Relaxed structures: SrIr2P2

A uniaxial stress strained SrIr2P2 along [110]. Positive strain is tensile. The atoms and the rest of the lattice relaxed, so that the only stress is the imposed one.

SrIr2P2 (I4/mmm), relaxed in r2SCAN (our DFT code):
{"group": "I4/mmm", "cell": {"a": 3.943, "c": 12.018}, "sites": [["Ir", "4d", 0, 0.5, 0.25], ["P", "4e", 0, 0, 0.3577], ["Sr", "2a", 0, 0, 0]]}

SrIr2P2 (I4/mmm), relaxed in PBEsol (our DFT code):
{"group": "I4/mmm", "cell": {"a": 3.928, "c": 11.767}, "sites": [["Ir", "4d", 0, 0.5, 0.25], ["P", "4e", 0, 0, 0.3606], ["Sr", "2a", 0, 0, 0]]}

SrIr2P2 (I4/mmm), relaxed in SG4 (VASP):
{"group": "I4/mmm", "cell": {"a": 3.929, "c": 11.716}, "sites": [["Ir", "4d", 0, 0.5, 0.25], ["P", "4e", 0, 0, 0.3613], ["Sr", "2a", 0, 0, 0]]}

SrIr2P2 (I4/mmm), relaxed in optB86b-vdW (VASP):
{"group": "I4/mmm", "cell": {"a": 3.961, "c": 11.819}, "sites": [["Ir", "4d", 0, 0.5, 0.25], ["P", "4e", 0, 0, 0.3614], ["Sr", "2a", 0, 0, 0]]}

SrIr2P2 (I4/mmm), relaxed in HSE06 (our DFT code):
{"group": "I4/mmm", "cell": {"a": 3.929, "c": 11.95}, "sites": [["Ir", "4d", 0, 0.5, 0.25], ["P", "4e", 0, 0, 0.3579], ["Sr", "2a", 0, 0, 0]]}

SrIr2P2 (I4/mmm), -3% uniaxial strain along [110], relaxed in r2SCAN (our DFT code):
{"group": "Fmmm", "cell": {"a": 5.41, "b": 5.596, "c": 12.171}, "sites": [["Ir", "8f", 0.25, 0.25, 0.25], ["P", "8i", 0, 0, 0.3579], ["Sr", "4a", 0, 0, 0]]}

SrIr2P2 (I4/mmm), -3% uniaxial strain along [110], relaxed in PBEsol (our DFT code):
{"group": "Fmmm", "cell": {"a": 5.388, "b": 5.572, "c": 11.936}, "sites": [["Ir", "8f", 0.25, 0.25, 0.25], ["P", "8i", 0, 0, 0.3607], ["Sr", "4a", 0, 0, 0]]}

SrIr2P2 (I4/mmm), -3% uniaxial strain along [110], relaxed in SG4 (VASP):
{"group": "Fmmm", "cell": {"a": 5.39, "b": 5.573, "c": 11.888}, "sites": [["Ir", "8f", 0.25, 0.25, 0.25], ["P", "8i", 0, 0, 0.3613], ["Sr", "4a", 0, 0, 0]]}

SrIr2P2 (I4/mmm), -3% uniaxial strain along [110], relaxed in HSE06 (our DFT code):
{"group": "Fmmm", "cell": {"a": 5.389, "b": 5.57, "c": 12.106}, "sites": [["Ir", "8f", 0.25, 0.25, 0.25], ["P", "8i", 0, 0, 0.358], ["Sr", "4a", 0, 0, 0]]}

SrIr2P2 (I4/mmm), -1.5% uniaxial strain along [110], relaxed in r2SCAN (our DFT code):
{"group": "Fmmm", "cell": {"a": 5.493, "b": 5.586, "c": 12.092}, "sites": [["Ir", "8f", 0.25, 0.25, 0.25], ["P", "8i", 0, 0, 0.3579], ["Sr", "4a", 0, 0, 0]]}

SrIr2P2 (I4/mmm), -1.5% uniaxial strain along [110], relaxed in PBEsol (our DFT code):
{"group": "Fmmm", "cell": {"a": 5.472, "b": 5.564, "c": 11.848}, "sites": [["Ir", "8f", 0.25, 0.25, 0.25], ["P", "8i", 0, 0, 0.3607], ["Sr", "4a", 0, 0, 0]]}

SrIr2P2 (I4/mmm), -1.5% uniaxial strain along [110], relaxed in SG4 (VASP):
{"group": "Fmmm", "cell": {"a": 5.473, "b": 5.565, "c": 11.8}, "sites": [["Ir", "8f", 0.25, 0.25, 0.25], ["P", "8i", 0, 0, 0.3613], ["Sr", "4a", 0, 0, 0]]}

SrIr2P2 (I4/mmm), -1.5% uniaxial strain along [110], relaxed in HSE06 (our DFT code):
{"group": "Fmmm", "cell": {"a": 5.472, "b": 5.563, "c": 12.025}, "sites": [["Ir", "8f", 0.25, 0.25, 0.25], ["P", "8i", 0, 0, 0.358], ["Sr", "4a", 0, 0, 0]]}

SrIr2P2 (I4/mmm), +1.5% uniaxial strain along [110], relaxed in r2SCAN (our DFT code):
{"group": "Fmmm", "cell": {"a": 5.567, "b": 5.66, "c": 11.946}, "sites": [["Ir", "8f", 0.25, 0.25, 0.25], ["P", "8i", 0, 0, 0.3576], ["Sr", "4a", 0, 0, 0]]}

SrIr2P2 (I4/mmm), +1.5% uniaxial strain along [110], relaxed in PBEsol (our DFT code):
{"group": "Fmmm", "cell": {"a": 5.546, "b": 5.638, "c": 11.686}, "sites": [["Ir", "8f", 0.25, 0.25, 0.25], ["P", "8i", 0, 0, 0.3606], ["Sr", "4a", 0, 0, 0]]}

SrIr2P2 (I4/mmm), +1.5% uniaxial strain along [110], relaxed in SG4 (VASP):
{"group": "Fmmm", "cell": {"a": 5.548, "b": 5.64, "c": 11.633}, "sites": [["Ir", "8f", 0.25, 0.25, 0.25], ["P", "8i", 0, 0, 0.3613], ["Sr", "4a", 0, 0, 0]]}

SrIr2P2 (I4/mmm), +1.5% uniaxial strain along [110], relaxed in HSE06 (our DFT code):
{"group": "Fmmm", "cell": {"a": 5.548, "b": 5.639, "c": 11.88}, "sites": [["Ir", "8f", 0.25, 0.25, 0.25], ["P", "8i", 0, 0, 0.3577], ["Sr", "4a", 0, 0, 0]]}

SrIr2P2 (I4/mmm), +3% uniaxial strain along [110], relaxed in r2SCAN (our DFT code):
{"group": "Fmmm", "cell": {"a": 5.557, "b": 5.744, "c": 11.873}, "sites": [["Ir", "8f", 0.25, 0.25, 0.25], ["P", "8i", 0, 0, 0.3574], ["Sr", "4a", 0, 0, 0]]}

SrIr2P2 (I4/mmm), +3% uniaxial strain along [110], relaxed in PBEsol (our DFT code):
{"group": "Fmmm", "cell": {"a": 5.537, "b": 5.722, "c": 11.605}, "sites": [["Ir", "8f", 0.25, 0.25, 0.25], ["P", "8i", 0, 0, 0.3605], ["Sr", "4a", 0, 0, 0]]}

SrIr2P2 (I4/mmm), +3% uniaxial strain along [110], relaxed in SG4 (VASP):
{"group": "Fmmm", "cell": {"a": 5.538, "b": 5.723, "c": 11.55}, "sites": [["Ir", "8f", 0.25, 0.25, 0.25], ["P", "8i", 0, 0, 0.3612], ["Sr", "4a", 0, 0, 0]]}

SrIr2P2 (I4/mmm), +3% uniaxial strain along [110], relaxed in optB86b-vdW (VASP):
{"group": "Fmmm", "cell": {"a": 5.583, "b": 5.77, "c": 11.662}, "sites": [["Ir", "8f", 0.25, 0.25, 0.25], ["P", "8i", 0, 0, 0.3612], ["Sr", "4a", 0, 0, 0]]}

SrIr2P2 (I4/mmm), +3% uniaxial strain along [110], relaxed in HSE06 (our DFT code):
{"group": "Fmmm", "cell": {"a": 5.54, "b": 5.722, "c": 11.812}, "sites": [["Ir", "8f", 0.25, 0.25, 0.25], ["P", "8i", 0, 0, 0.3576], ["Sr", "4a", 0, 0, 0]]}

SrIr2P2 (I4/mmm), +3% uniaxial strain along [110], other dimensions held, relaxed in r2SCAN (our DFT code):
{"group": "Fmmm", "cell": {"a": 5.577, "b": 5.744, "c": 12.018}, "sites": [["Ir", "8f", 0.25, 0.25, 0.25], ["P", "8i", 0, 0, 0.3563], ["Sr", "4a", 0, 0, 0]]}

SrIr2P2 (I4/mmm), +3% uniaxial strain along [110], other dimensions held, relaxed in PBEsol (our DFT code):
{"group": "Fmmm", "cell": {"a": 5.555, "b": 5.722, "c": 11.767}, "sites": [["Ir", "8f", 0.25, 0.25, 0.25], ["P", "8i", 0, 0, 0.3591], ["Sr", "4a", 0, 0, 0]]}

SrIr2P2 (I4/mmm), +3% uniaxial strain along [110], other dimensions held, relaxed in SG4 (VASP):
{"group": "Fmmm", "cell": {"a": 5.556, "b": 5.723, "c": 11.718}, "sites": [["Ir", "8f", 0.25, 0.25, 0.25], ["P", "8i", 0, 0, 0.3598], ["Sr", "4a", 0, 0, 0]]}

SrIr2P2 (I4/mmm), +3% uniaxial strain along [110], other dimensions held, relaxed in HSE06 (our DFT code):
{"group": "Fmmm", "cell": {"a": 5.556, "b": 5.722, "c": 11.951}, "sites": [["Ir", "8f", 0.25, 0.25, 0.25], ["P", "8i", 0, 0, 0.3565], ["Sr", "4a", 0, 0, 0]]}
